Relaxed crystal structures

SrAg3Bi2 (P-3m1), relaxed in r2SCAN:
{"group": "P-3m1", "cell": {"a": 4.738, "c": 8.105}, "sites": [["Sr", "1a", 0, 0, 0], ["Ag", "1b", 0, 0, 0.5], ["Ag", "2d", "1/3", "2/3", 0.6216], ["Bi", "2d", "1/3", "2/3", 0.2499]]}

LiCd2Bi (P4/mmm), relaxed in r2SCAN:
{"group": "P4/mmm", "cell": {"a": 4.412, "c": 4.718}, "sites": [["Li", "1a", 0, 0, 0], ["Bi", "1c", 0.5, 0.5, 0], ["Cd", "2e", 0, 0.5, 0.5]]}

ScAu2Bi (P4/mmm), relaxed in r2SCAN:
{"group": "P4/mmm", "cell": {"a": 4.259, "c": 4.586}, "sites": [["Sc", "1a", 0, 0, 0], ["Bi", "1c", 0.5, 0.5, 0], ["Au", "2e", 0, 0.5, 0.5]]}

PtAuPbBi (P3m1), relaxed in r2SCAN:
{"group": "P3m1", "cell": {"a": 4.477, "c": 5.575}, "sites": [["Pt", "1a", 0, 0, 0], ["Au", "1a", 0, 0, 0.5007], ["Bi", "1b", "1/3", "2/3", 0.2211], ["Pb", "1c", "2/3", "1/3", 0.7676]]}
